Relaxed structures from a DFT study of interstitial H near the interface of SiO2 on Si0.75Ge0.25(110) strained to Si

They can include metastable forms and reference structures, such as a clean host or a free molecule. Learned potentials proposed many of the starting structures, and made any amorphous part.

A periodic cell (Ge24H7O73Si128, charge +1), relaxed in r2SCAN:
232
Lattice="10.8886 0 0 0 11.5491 0 -0.1192 0.8476 31.2664" pbc="T T T"
Si 1.589 0.383 0.548
Si 1.499 4.107 0.526
Si 7.938 2.147 0.595
Si 7.963 6.062 0.606
Si 1.461 7.908 0.616
Si 2.964 2.262 0.727
Si 2.854 6.035 0.664
Si 2.728 9.888 0.69
Si 7.998 9.888 0.741
Si 6.62 0.215 0.842
Si 6.688 4.121 0.82
Si 6.656 7.988 0.809
H 10.285 10.803 2.195
Si 9.461 2.241 2.448
Si 0.22 0.588 2.499
Si 0.032 4.117 2.451
Si 9.475 5.991 2.454
Ge 0.053 7.867 2.569
Si 9.32 9.598 2.635
Si 4.022 6.04 2.7
Si 3.988 9.903 2.68
Si 5.345 0.246 2.775
Si 4.053 2.188 2.774
Ge 5.413 4.124 2.801
Ge 5.387 7.987 2.79
Si 8.161 2.19 4.48
Si 1.28 4.157 4.496
Si 8.202 6.03 4.499
Si 1.272 0.268 4.594
Si 6.769 0.298 4.615
Ge 2.634 2.214 4.647
Si 2.674 6.036 4.602
Si 1.302 7.931 4.627
Ge 2.656 9.883 4.626
Si 6.851 4.124 4.66
Si 6.802 7.918 4.678
Ge 8.143 9.898 4.674
Si 10.842 0.248 6.531
Ge 9.462 2.172 6.493
Ge -0.019 4.146 6.504
Si 4.074 6.03 6.512
Si 9.492 6.078 6.474
Si 5.456 0.25 6.568
Ge 4.082 2.205 6.604
Si 5.473 4.14 6.563
Si -0.024 7.963 6.562
Si 5.423 7.959 6.584
Si 4.079 9.891 6.567
Si 9.525 9.878 6.608
Ge 8.123 6.055 8.434
Ge 1.345 0.261 8.486
Si 6.789 0.259 8.498
Si 2.7 2.215 8.54
Si 8.12 2.184 8.48
Si 1.333 4.101 8.49
Si 6.772 4.098 8.504
Ge 2.716 6.041 8.484
Si 1.339 7.987 8.489
Si 6.747 7.997 8.532
Si 2.736 9.867 8.507
Si 8.143 9.892 8.514
Si 9.488 2.182 10.403
Si -0.014 4.08 10.419
Si 4.076 6.079 10.44
Ge 9.542 6.056 10.41
Si 0.016 8.012 10.443
Si 9.513 9.893 10.427
Si 4.012 2.196 10.474
Ge 5.415 4.119 10.47
Si 5.428 7.981 10.486
Si 4.035 9.858 10.475
Si -0.037 11.814 10.45
Ge 5.404 11.809 10.454
Si 8.133 2.187 12.332
Si 2.679 2.183 12.403
Si 1.32 4.097 12.36
Si 6.783 4.089 12.423
Ge 8.134 6.048 12.396
Ge 2.677 6.06 12.363
Si 1.309 8.015 12.417
Si 6.744 7.988 12.442
Si 2.707 9.896 12.424
Ge 8.161 9.894 12.398
Si 1.344 11.801 12.369
Si 6.777 11.83 12.41
Si 4.057 2.168 14.313
Ge 9.521 2.214 14.264
Si 0.009 4.148 14.306
Si 5.426 4.069 14.342
Ge 4.101 6.063 14.341
Si 9.532 6.06 14.317
Si 5.419 11.822 14.331
Si -0.027 7.977 14.365
Si 5.426 8.03 14.401
Si 4.032 9.917 14.395
Si 9.488 9.863 14.385
Ge 0.016 11.779 14.359
Si 1.457 4.097 16.164
Ge 8.081 6.051 16.207
Si 2.777 2.165 16.27
Ge 8.202 2.192 16.284
Si 6.74 4.089 16.279
Si 2.728 6.033 16.273
Si 8.081 9.907 16.269
Si 1.353 11.846 16.346
Si 6.757 11.825 16.262
Ge 1.308 7.97 16.374
Si 6.696 8.016 16.392
Si 2.711 9.921 16.382
Si 0.19 4.194 18.084
Si 9.52 5.94 18.065
Si 4.11 2.178 18.224
Si 9.667 2.325 18.195
Si 5.438 4.107 18.25
Si 4.034 5.992 18.213
Si 9.412 9.967 18.181
Si 5.454 11.798 18.221
Si 10.668 7.974 18.264
Si -0.034 11.809 18.276
Si 5.293 7.944 18.368
Si 4.008 9.97 18.383
H 3.182 2.163 19.395
O 8.624 2.754 19.399
O 8.592 5.508 19.363
O 1.05 4.339 19.499
O 6.443 11.742 19.538
O 6.38 4.106 19.61
O 3.094 6.006 19.564
O 8.523 10.099 19.568
O 0.859 11.58 19.639
O 6.11 7.681 19.796
O 3.128 10.26 19.759
Si 7.96 4.131 19.948
Si 1.914 5.344 20.44
Si 0.28 7.926 20.547
Si 7.429 10.867 20.471
Si 1.782 10.644 20.591
O 1.007 6.546 21.028
O 1.082 9.254 21.024
H 9.842 7.965 21.191
Si 6.109 8.201 21.323
O 6.644 9.729 21.313
O 8.272 4.141 21.507
O 8.1 11.896 21.518
O 2.526 4.519 21.673
O 4.623 8.228 21.986
O 1.998 11.465 21.955
O 6.985 7.226 22.298
O 3.143 2.109 22.585
O 4.983 4.007 22.586
Si 3.389 3.7 22.737
Si 7.724 0.85 23.009
O 6.631 2.03 23.005
Si 8.748 4.618 22.954
O 9.195 6.183 23.023
Si 2.124 0.991 23.152
O 10.004 3.743 23.443
Si 8.1 7.29 23.486
O 0.746 1.707 23.616
Si 6.113 3.43 23.609
Si 4.44 8.349 23.592
O 8.413 8.883 23.672
O 9.064 1.298 23.766
O 7.403 4.382 23.848
O 7.042 11.191 23.806
O 3.186 9.277 23.968
Si 10.25 2.309 24.157
O 4.128 6.871 24.201
O 5.806 8.956 24.237
O 2.955 4.061 24.268
Si 7.221 9.729 24.418
O 2.71 11.79 24.469
H 0.374 9.241 24.71
O 0.784 10.098 24.841
O 7.814 6.862 25.047
Si 2.387 10.278 24.96
O 5.365 3.28 25.051
Si 3.918 3.81 25.555
Si 3.62 6.703 25.733
O 10.173 2.552 25.769
O 2.015 6.963 25.839
O 7.56 9.925 25.991
O 10.291 7.173 26.106
O 9.087 4.895 26.318
O 4.017 5.245 26.311
Si 8.814 6.488 26.265
O 3.282 2.698 26.527
O 2.869 10.031 26.496
H 6.629 12.261 26.502
O 4.383 7.853 26.565
Si 9.489 3.451 26.922
Si 0.809 7.054 26.905
Si 6.745 10.897 27.014
Si 4.056 9.267 27.279
O 5.297 10.268 27.269
O 8.154 2.797 27.585
O 8.142 7.04 27.627
O 1.373 1.331 27.778
Si 2.649 2.304 27.94
O 0.875 5.792 27.892
O 1.013 8.334 27.862
O 10.481 3.602 28.201
O 7.476 10.911 28.464
O 9.863 12.058 28.567
O 2.175 3.651 28.718
O 9.684 9.451 28.697
Si 0.791 4.485 28.809
O 3.8 8.836 28.83
O 3.717 1.505 28.867
Si 7.475 3.342 28.946
O 7.386 4.941 28.917
Si 0.542 12.149 28.946
O 5.959 2.804 29.026
Si 7.422 6.541 28.97
Si 0.361 9.204 29.031
O 5.909 7.124 29.068
O 1.112 10.64 29.13
Si 8.936 10.831 29.089
Si 4.726 7.942 29.815
Si 4.819 2.082 29.891
O 8.318 2.894 30.278
O 8.31 6.98 30.274
O 0.674 1.367 30.377
O 0.538 4.875 30.365
O 0.479 8.524 30.498
O 3.757 6.92 30.626
O 8.871 10.898 30.71
O 5.5 0.919 30.787
H 3.547 10.737 30.812
O 4.073 3.125 30.888
O 5.439 8.954 30.857
H 5.601 5.033 30.969

A periodic cell (Ge24H7O73Si128, charge +1), relaxed in r2SCAN:
232
Lattice="10.8886 0 0 0 11.5491 0 -0.1192 0.8476 31.2664" pbc="T T T"
Si 7.691 2.151 0.402
Si 1.528 4.092 0.511
Si 1.501 0.318 0.585
Si 7.99 6.064 0.598
Si 1.456 7.898 0.647
Si 2.913 2.194 0.736
Si 2.867 6.044 0.664
Si 2.726 9.872 0.694
Si 6.577 0.132 0.793
Si 6.637 4.182 0.835
Si 6.721 8.019 0.839
Si 8.094 9.911 0.795
H 8.981 2.109 1.347
Si 0.089 0.239 2.538
Si 0.106 4.182 2.482
Si 9.497 6.025 2.462
Ge 0.025 7.949 2.574
Si 9.537 9.92 2.632
Si 4.027 6.037 2.708
Si 3.992 9.883 2.686
Si 5.344 0.234 2.76
Si 4.036 2.163 2.769
Si 9.752 2.209 2.81
Ge 5.392 4.102 2.827
Ge 5.41 7.975 2.794
Si 1.33 4.166 4.537
Si 8.215 6.041 4.501
Si 1.287 0.244 4.591
Si 6.785 0.262 4.606
Si 8.139 2.186 4.554
Si 2.698 6.058 4.623
Si 1.304 7.936 4.622
Ge 8.195 9.889 4.617
Ge 2.639 2.19 4.656
Si 6.857 4.139 4.671
Si 6.829 7.936 4.679
Ge 2.681 9.872 4.653
Si -0.022 0.228 6.535
Ge 9.495 2.162 6.539
Ge -0.005 4.152 6.52
Si 4.097 6.044 6.529
Si 9.504 6.082 6.479
Si 5.469 0.249 6.565
Ge 4.093 2.202 6.606
Si 5.48 4.142 6.576
Si -0.015 7.972 6.565
Si 5.458 7.963 6.592
Si 4.102 9.884 6.585
Si 9.519 9.879 6.597
Ge 8.138 6.054 8.443
Ge 1.358 0.258 8.497
Si 6.8 0.256 8.501
Si 2.712 2.213 8.544
Si 8.129 2.182 8.507
Si 1.349 4.102 8.505
Si 6.785 4.099 8.513
Ge 2.728 6.046 8.494
Si 1.346 7.989 8.494
Si 6.766 7.998 8.546
Si 2.749 9.865 8.518
Si 8.157 9.891 8.517
Si 9.501 2.181 10.424
Si -0.002 4.08 10.431
Ge 9.554 6.056 10.421
Si 9.523 9.894 10.434
Si 4.021 2.195 10.48
Ge 5.423 4.119 10.477
Si 4.085 6.08 10.451
Si 0.027 8.013 10.45
Si 5.439 7.98 10.495
Si 4.045 9.855 10.486
Si -0.025 11.812 10.461
Ge 5.413 11.808 10.457
Si 8.139 2.186 12.347
Si 2.687 2.181 12.411
Si 1.329 4.096 12.372
Si 6.79 4.089 12.43
Ge 8.142 6.047 12.405
Ge 2.684 6.059 12.373
Si 1.316 8.014 12.427
Si 2.716 9.894 12.435
Ge 8.169 9.893 12.405
Si 1.353 11.8 12.38
Si 6.783 11.828 12.416
Si 6.752 7.986 12.452
Si 4.063 2.166 14.321
Ge 9.526 2.212 14.278
Si 0.014 4.146 14.316
Si 5.431 4.067 14.348
Si 9.537 6.057 14.328
Si 5.425 11.82 14.337
Ge 4.106 6.061 14.351
Si -0.023 7.976 14.373
Si 5.433 8.027 14.41
Si 4.038 9.914 14.405
Si 9.493 9.861 14.393
Ge 0.021 11.776 14.367
Si 1.459 4.093 16.174
Ge 8.086 6.047 16.219
Si 2.778 2.161 16.277
Ge 8.206 2.188 16.297
Si 6.745 4.086 16.284
Si 2.728 6.03 16.28
Si 8.086 9.905 16.28
Si 6.762 11.822 16.27
Ge 1.308 7.968 16.384
Si 6.702 8.013 16.401
Si 2.713 9.918 16.39
Si 1.354 11.842 16.355
Si 0.194 4.189 18.096
Si 9.522 5.935 18.081
Si 4.111 2.173 18.229
Si 9.67 2.322 18.21
Si 5.437 4.103 18.248
Si 4.034 5.988 18.217
Si 9.412 9.964 18.196
Si 5.455 11.795 18.226
Si 10.669 7.97 18.276
Si -0.032 11.806 18.286
Si 5.293 7.94 18.37
Si 4.01 9.967 18.388
H 3.185 2.161 19.401
O 8.631 2.751 19.419
O 8.598 5.501 19.382
O 1.054 4.334 19.511
O 6.442 11.74 19.545
O 6.38 4.101 19.607
O 3.1 6 19.572
O 8.521 10.096 19.583
O 0.865 11.576 19.648
O 6.102 7.675 19.802
O 3.134 10.255 19.766
Si 7.955 4.126 19.959
Si 1.92 5.34 20.449
Si 7.422 10.862 20.482
Si 0.287 7.922 20.558
Si 1.788 10.64 20.598
O 1.015 6.543 21.038
O 1.088 9.251 21.033
H 9.85 7.961 21.205
Si 6.102 8.194 21.329
O 6.63 9.724 21.319
O 8.234 4.135 21.524
O 8.086 11.892 21.534
O 2.532 4.516 21.683
O 4.621 8.208 22.005
O 2.008 11.463 21.96
O 6.987 7.216 22.292
O 3.144 2.108 22.606
O 4.984 4.004 22.613
Si 3.388 3.7 22.754
Si 7.716 0.84 23.027
O 6.622 2.02 23.038
Si 8.734 4.604 22.964
O 9.193 6.166 23.026
Si 2.123 0.985 23.161
O 9.995 3.727 23.433
Si 8.105 7.286 23.476
O 0.741 1.698 23.619
Si 6.106 3.421 23.64
Si 4.445 8.335 23.61
O 8.422 8.879 23.652
O 9.059 1.283 23.783
O 7.035 11.177 23.82
O 7.402 4.368 23.88
O 3.197 9.271 23.989
Si 10.245 2.299 24.158
O 4.132 6.864 24.236
O 5.818 8.933 24.245
O 2.947 4.065 24.282
Si 7.231 9.711 24.416
O 2.699 11.781 24.48
H 0.36 9.223 24.749
O 0.775 10.084 24.819
O 7.818 6.873 25.041
Si 2.374 10.268 24.966
O 5.349 3.272 25.079
Si 3.897 3.803 25.575
O 10.173 2.562 25.769
Si 3.613 6.696 25.763
O 2.006 6.945 25.855
O 7.587 9.894 25.987
O 10.293 7.206 26.113
O 9.11 4.919 26.304
O 4.005 5.234 26.339
Si 8.821 6.509 26.259
O 3.24 2.688 26.531
O 2.831 10.02 26.51
H 6.723 12.25 26.519
O 4.355 7.848 26.612
Si 9.461 3.462 26.902
Si 0.802 7.038 26.922
Si 6.765 10.871 27
O 5.28 10.302 27.164
Si 4.05 9.291 27.279
O 8.072 2.829 27.478
O 8.145 7.046 27.623
O 1.296 1.316 27.766
Si 2.582 2.272 27.927
O 0.826 5.749 27.876
O 1.033 8.288 27.911
O 10.398 3.588 28.229
O 7.445 10.818 28.474
O 9.817 12.015 28.546
O 2.114 3.613 28.72
O 9.679 9.401 28.701
Si 7.326 3.361 28.802
Si 0.736 4.458 28.816
O 7.222 4.956 28.814
O 3.628 1.436 28.851
O 5.828 2.783 28.923
Si 7.392 6.548 28.946
O 3.846 8.937 28.856
Si 0.492 12.121 28.948
O 5.921 7.21 29.073
Si 0.356 9.175 29.055
O 1.087 10.622 29.128
Si 8.915 10.775 29.086
Si 4.749 2.017 29.846
Si 4.759 8.034 29.842
O 8.151 2.903 30.146
O 8.312 6.888 30.258
O 0.617 1.325 30.388
O 0.518 4.864 30.376
O 0.465 8.517 30.53
O 3.789 7.006 30.645
O 5.5 0.863 30.704
O 8.882 10.872 30.7
H 3.554 10.73 30.824
O 4.03 3.027 30.893
O 5.509 9.025 30.88
H 5.542 5.079 30.984

A periodic cell (Ge24H7O73Si128, charge -1), relaxed in r2SCAN:
232
Lattice="10.8886 0 0 0 11.5491 0 -0.1192 0.8476 31.2664" pbc="T T T"
H 9.612 2.806 0.085
Si 8.249 2.225 0.407
Si 1.456 0.339 0.627
Si 1.466 4.102 0.557
Si 7.97 6.062 0.634
Si 6.764 0.353 0.749
Si 2.878 2.22 0.749
Si 2.86 6.023 0.71
Si 1.488 7.909 0.692
Si 2.727 9.911 0.729
Si 6.814 4.052 0.828
Si 8.058 9.954 0.809
Si 6.728 8.031 0.853
Si 10.863 0.345 2.543
Si 10.872 4.078 2.486
Si 9.509 6.02 2.469
Si 9.401 2.198 2.582
Ge 0.013 7.961 2.588
Si 9.537 9.941 2.626
Si 5.441 0.28 2.699
Si 4.077 6.008 2.715
Si 4.048 9.94 2.684
Si 4.068 2.168 2.754
Ge 5.471 4.079 2.772
Ge 5.403 7.986 2.798
Si 1.252 0.266 4.543
Si 1.296 4.153 4.483
Si 8.204 6.032 4.496
Si 6.784 0.293 4.621
Ge 2.635 2.193 4.624
Si 8.182 2.175 4.593
Si 2.693 6.031 4.601
Si 1.338 7.946 4.602
Ge 2.683 9.914 4.628
Ge 8.186 9.907 4.609
Si 6.865 4.108 4.678
Si 6.834 7.941 4.678
Si -0.019 0.238 6.523
Ge -0.003 4.138 6.502
Si 4.087 6.04 6.518
Si 9.515 6.08 6.462
Si -0.004 7.975 6.543
Si 5.459 0.249 6.562
Ge 4.081 2.203 6.587
Ge 9.483 2.159 6.571
Si 5.473 4.143 6.565
Si 5.445 7.966 6.58
Si 4.089 9.89 6.576
Si 9.526 9.884 6.582
Ge 8.139 6.056 8.425
Ge 1.356 0.257 8.486
Si 6.799 0.259 8.495
Si 2.709 2.214 8.534
Si 8.135 2.184 8.53
Si 1.341 4.102 8.492
Si 6.783 4.097 8.503
Ge 2.722 6.046 8.486
Si 1.339 7.989 8.487
Si 6.761 7.999 8.533
Si 2.745 9.863 8.515
Si 8.159 9.892 8.504
Si 9.494 2.181 10.444
Si -0.005 4.079 10.426
Si 4.081 6.08 10.443
Ge 9.547 6.054 10.41
Si 0.02 8.012 10.444
Si 9.517 9.895 10.427
Si 4.018 2.195 10.471
Ge 5.423 4.12 10.468
Si 5.44 7.979 10.49
Si 4.042 9.853 10.483
Si -0.027 11.813 10.454
Ge 5.412 11.806 10.452
Si 2.685 2.18 12.405
Si 8.135 2.185 12.362
Si 1.323 4.095 12.369
Si 6.782 4.088 12.428
Ge 8.14 6.045 12.399
Ge 2.681 6.059 12.368
Si 1.309 8.013 12.423
Si 2.713 9.892 12.434
Ge 8.165 9.893 12.402
Si 1.348 11.797 12.376
Si 6.776 11.827 12.416
Si 6.748 7.985 12.45
Si 4.056 2.164 14.32
Ge 9.52 2.21 14.291
Si 0.01 4.144 14.316
Si 5.425 4.066 14.345
Si 9.53 6.056 14.327
Si 5.42 11.818 14.34
Ge 4.098 6.061 14.351
Si -0.028 7.974 14.372
Si 5.429 8.025 14.412
Si 4.032 9.912 14.408
Si 9.485 9.859 14.394
Ge 0.018 11.774 14.366
Si 1.453 4.092 16.178
Ge 8.081 6.046 16.222
Si 2.773 2.159 16.278
Ge 8.201 2.186 16.309
Si 6.739 4.084 16.282
Si 2.724 6.029 16.285
Si 8.081 9.901 16.286
Si 6.755 11.819 16.275
Ge 1.301 7.967 16.385
Si 6.693 8.011 16.408
Si 2.71 9.917 16.397
Si 1.347 11.84 16.359
Si 0.188 4.185 18.098
Si 9.515 5.931 18.084
Si 4.107 2.172 18.229
Si 9.661 2.32 18.221
Si 5.435 4.101 18.244
Si 4.027 5.983 18.223
Si 9.403 9.962 18.203
Si 5.452 11.792 18.232
Si 10.662 7.966 18.279
Si -0.038 11.803 18.289
Si 5.285 7.937 18.381
Si 4.003 9.967 18.399
H 3.188 2.163 19.407
O 8.637 2.751 19.444
O 8.597 5.499 19.392
O 1.046 4.328 19.518
O 6.378 4.096 19.604
O 3.103 5.981 19.587
O 8.517 10.098 19.595
O 6.437 11.742 19.555
O 0.856 11.573 19.654
O 6.09 7.668 19.816
O 3.13 10.263 19.781
Si 7.95 4.127 19.97
Si 1.915 5.328 20.459
Si 7.413 10.861 20.493
Si 0.281 7.913 20.559
Si 1.778 10.638 20.607
O 1.013 6.537 21.04
O 1.083 9.243 21.029
H 9.848 7.95 21.214
Si 6.091 8.188 21.343
O 6.615 9.721 21.321
O 8.206 4.146 21.537
O 8.073 11.887 21.551
O 2.516 4.501 21.697
O 4.611 8.203 22.019
O 1.979 11.456 21.973
O 6.983 7.213 22.301
O 3.121 2.091 22.613
O 4.965 3.985 22.621
Si 3.369 3.682 22.772
Si 7.704 0.832 23.049
Si 8.713 4.602 22.982
O 9.179 6.161 23.038
O 6.616 2.018 23.051
Si 2.098 0.973 23.181
O 9.969 3.709 23.429
Si 8.097 7.287 23.493
O 0.721 1.693 23.639
Si 4.433 8.324 23.629
O 8.409 8.883 23.648
Si 6.087 3.414 23.658
O 9.048 1.267 23.803
O 7.012 11.169 23.829
O 7.377 4.37 23.892
O 3.194 9.269 24.003
Si 10.225 2.296 24.188
O 4.113 6.848 24.236
O 2.927 4.041 24.296
O 5.813 8.918 24.252
Si 7.221 9.705 24.432
O 2.681 11.763 24.49
O 0.771 10.071 24.836
H 0.323 9.235 24.979
Si 2.369 10.252 24.998
O 5.325 3.258 25.088
O 7.81 6.886 25.054
Si 3.871 3.776 25.601
O 10.152 2.578 25.784
Si 3.588 6.681 25.768
O 1.984 6.947 25.845
O 7.593 9.882 25.992
O 10.273 7.254 26.125
O 9.131 4.944 26.285
O 3.973 5.217 26.342
Si 8.81 6.526 26.286
O 3.222 2.65 26.538
O 2.837 9.999 26.531
O 4.346 7.829 26.602
H 6.738 12.219 26.58
Si 9.413 3.478 26.919
Si 0.785 7.032 26.928
Si 6.776 10.833 27.043
O 5.287 10.263 27.162
Si 4.053 9.258 27.306
O 7.987 2.867 27.39
O 8.117 7.041 27.642
O 1.285 1.285 27.768
O 0.781 5.708 27.817
O 1.054 8.256 27.934
Si 2.566 2.246 27.952
O 10.34 3.588 28.252
O 7.459 10.733 28.502
O 9.819 11.964 28.552
O 2.071 3.603 28.685
O 9.709 9.362 28.715
O 5.676 2.926 28.788
Si 7.249 3.32 28.776
Si 0.703 4.453 28.817
O 3.61 1.441 28.894
O 7.332 4.927 28.864
O 3.854 8.887 28.868
Si 7.399 6.521 28.992
Si 0.491 12.095 28.966
O 5.9 7.14 29.083
Si 0.383 9.151 29.087
O 1.107 10.6 29.125
Si 8.93 10.727 29.125
Si 4.74 2.124 29.844
Si 4.757 7.977 29.875
O 7.96 2.616 30.018
O 0.559 4.936 30.349
O 8.302 6.944 30.281
O 0.62 1.308 30.391
O 0.513 8.506 30.557
O 5.586 1.06 30.712
O 3.764 6.968 30.664
O 8.905 10.806 30.729
H 3.546 10.79 30.848
O 3.95 3.111 30.86
O 5.505 8.986 30.886
H 5.688 4.99 31.001

A periodic cell (Ge24H7O73Si128, net moment 1 μB), relaxed in r2SCAN:
232
Lattice="10.8886 0 0 0 11.5491 0 -0.1192 0.8476 31.2664" pbc="T T T"
Si 8.079 2.115 0.309
H 9.559 2.163 0.531
Si 1.471 4.091 0.535
Si 1.469 0.336 0.606
Si 7.99 6.051 0.601
Si 2.889 2.217 0.737
Si 2.862 6.022 0.678
Si 1.488 7.907 0.669
Si 2.731 9.905 0.714
Si 6.715 0.242 0.768
Si 6.828 4.053 0.831
Si 6.717 8.003 0.848
Si 8.079 9.899 0.798
Si 0.021 0.297 2.545
Si 0.036 4.135 2.5
Si 9.507 6.035 2.462
Ge 0.032 7.959 2.581
Si 9.539 9.926 2.629
Si 5.412 0.262 2.714
Si 4.062 2.165 2.749
Si 4.072 5.998 2.695
Si 4.036 9.914 2.681
Si 9.582 2.211 2.784
Ge 5.472 4.07 2.774
Ge 5.408 7.97 2.801
Si 1.32 4.159 4.514
Si 8.213 6.039 4.499
Si 1.272 0.256 4.564
Si 6.787 0.279 4.617
Ge 2.645 2.19 4.631
Si 8.155 2.188 4.634
Si 2.715 6.035 4.603
Si 1.342 7.939 4.606
Ge 2.694 9.898 4.638
Ge 8.193 9.898 4.614
Si 6.859 4.129 4.682
Si 6.833 7.938 4.684
Si -0.015 0.232 6.532
Ge 0.003 4.143 6.517
Si 4.095 6.042 6.527
Si 9.517 6.08 6.47
Si 0.003 7.971 6.548
Si 5.466 0.247 6.566
Ge 4.088 2.201 6.595
Ge 9.496 2.159 6.595
Si 5.475 4.143 6.576
Si 5.454 7.964 6.592
Si 4.098 9.886 6.585
Si 9.53 9.878 6.588
Ge 8.144 6.054 8.434
Ge 1.359 0.256 8.496
Si 6.803 0.255 8.501
Si 2.713 2.212 8.54
Si 8.134 2.181 8.546
Si 1.348 4.101 8.504
Si 6.788 4.097 8.512
Ge 2.726 6.047 8.493
Si 1.344 7.988 8.493
Si 6.768 7.997 8.543
Si 2.749 9.862 8.52
Si 8.164 9.889 8.51
Si -0.002 4.079 10.435
Si 4.084 6.08 10.45
Ge 9.552 6.053 10.418
Si 0.024 8.011 10.449
Si 9.521 9.893 10.434
Si 4.022 2.194 10.476
Si 9.5 2.18 10.454
Ge 5.425 4.119 10.474
Si 5.442 7.978 10.495
Si 4.045 9.852 10.488
Si -0.024 11.811 10.462
Ge 5.414 11.804 10.457
Si 2.688 2.18 12.409
Si 8.137 2.185 12.369
Si 1.327 4.094 12.376
Si 6.785 4.088 12.432
Ge 8.14 6.045 12.404
Ge 2.683 6.059 12.373
Si 1.313 8.013 12.427
Si 2.715 9.891 12.437
Ge 8.166 9.892 12.406
Si 1.352 11.797 12.382
Si 6.779 11.826 12.419
Si 6.75 7.985 12.455
Si 4.058 2.164 14.322
Ge 9.522 2.211 14.297
Si 0.011 4.144 14.321
Si 5.426 4.067 14.348
Si 9.533 6.056 14.33
Si 5.421 11.818 14.341
Ge 4.101 6.061 14.355
Si -0.027 7.975 14.374
Si 5.43 8.026 14.414
Si 4.035 9.912 14.41
Si 9.487 9.86 14.396
Ge 0.017 11.775 14.369
Si 1.452 4.093 16.182
Ge 8.084 6.047 16.223
Si 2.771 2.16 16.277
Ge 8.201 2.188 16.314
Si 6.74 4.086 16.282
Si 2.721 6.031 16.285
Si 8.082 9.903 16.286
Si 6.757 11.821 16.275
Ge 1.301 7.969 16.387
Si 6.697 8.011 16.407
Si 2.708 9.918 16.395
Si 1.345 11.842 16.361
Si 0.19 4.189 18.106
Si 9.518 5.934 18.087
Si 4.105 2.174 18.227
Si 9.662 2.324 18.228
Si 5.43 4.104 18.24
Si 4.026 5.987 18.221
Si 9.402 9.964 18.205
Si 5.45 11.795 18.228
Si 10.663 7.971 18.281
Si -0.04 11.806 18.293
Si 5.284 7.94 18.375
Si 4.004 9.968 18.392
H 3.183 2.165 19.403
O 8.636 2.758 19.448
O 8.593 5.504 19.39
O 1.05 4.332 19.523
O 6.436 11.747 19.55
O 6.373 4.099 19.599
O 3.102 5.989 19.584
O 8.508 10.094 19.592
O 0.86 11.576 19.653
O 6.084 7.673 19.811
O 3.131 10.258 19.773
Si 7.944 4.133 19.967
Si 1.918 5.337 20.462
Si 7.407 10.862 20.488
Si 0.284 7.921 20.562
Si 1.783 10.641 20.603
O 1.014 6.544 21.043
O 1.085 9.251 21.035
H 9.848 7.959 21.211
Si 6.082 8.194 21.337
O 6.603 9.728 21.318
O 8.187 4.158 21.536
O 8.072 11.887 21.545
O 2.525 4.516 21.702
O 4.604 8.203 22.018
O 1.999 11.464 21.965
O 6.977 7.221 22.293
O 3.136 2.105 22.612
O 4.974 4.004 22.631
Si 3.379 3.696 22.774
Si 7.705 0.84 23.039
O 6.618 2.026 23.044
Si 8.713 4.611 22.973
O 9.179 6.171 23.03
Si 2.111 0.985 23.168
O 9.978 3.721 23.406
Si 8.097 7.3 23.476
O 0.73 1.702 23.619
Si 4.429 8.33 23.627
O 8.406 8.896 23.635
Si 6.097 3.419 23.66
O 9.053 1.278 23.787
O 7.014 11.183 23.831
O 7.391 4.369 23.903
O 3.185 9.269 24.004
Si 10.233 2.306 24.157
O 4.117 6.857 24.247
O 5.806 8.931 24.249
O 2.936 4.048 24.302
Si 7.218 9.714 24.421
O 2.686 11.776 24.483
O 0.766 10.09 24.831
H 0.323 9.242 24.919
O 7.813 6.904 25.041
Si 2.365 10.266 24.985
O 5.335 3.253 25.092
Si 3.885 3.781 25.601
O 10.159 2.593 25.758
Si 3.597 6.679 25.777
O 1.988 6.909 25.865
O 7.587 9.883 25.986
O 10.287 7.27 26.117
O 9.142 4.97 26.275
O 4.002 5.219 26.349
Si 8.82 6.553 26.263
O 2.828 10.019 26.523
O 3.226 2.667 26.551
O 4.33 7.836 26.622
H 6.738 12.223 26.58
Si 9.412 3.494 26.876
Si 0.787 7.036 26.935
Si 6.77 10.834 27.031
O 5.279 10.273 27.166
O 7.968 2.896 27.329
Si 4.038 9.277 27.3
O 8.133 7.081 27.62
O 1.268 1.303 27.764
Si 2.55 2.262 27.949
O 0.745 5.743 27.877
O 1.071 8.275 27.922
O 10.318 3.586 28.229
O 7.452 10.731 28.497
O 9.804 11.975 28.553
Si 7.201 3.377 28.676
O 2.048 3.615 28.695
O 9.712 9.364 28.7
O 5.661 2.897 28.755
Si 0.667 4.449 28.821
O 7.217 4.977 28.759
O 3.578 1.442 28.905
Si 7.382 6.56 28.943
O 3.833 8.927 28.873
Si 0.479 12.106 28.957
O 5.909 7.22 29.07
Si 0.387 9.161 29.07
O 1.099 10.615 29.128
Si 8.926 10.722 29.105
Si 4.732 2.11 29.826
O 7.983 2.762 29.935
Si 4.742 8.015 29.863
O 8.303 6.898 30.25
O 0.605 1.317 30.39
O 0.478 4.861 30.379
O 0.506 8.51 30.543
O 3.774 6.969 30.642
O 5.602 1.05 30.686
O 8.905 10.801 30.715
H 3.554 10.796 30.837
O 3.98 3.102 30.866
O 5.477 9.005 30.908
H 5.717 4.942 30.988
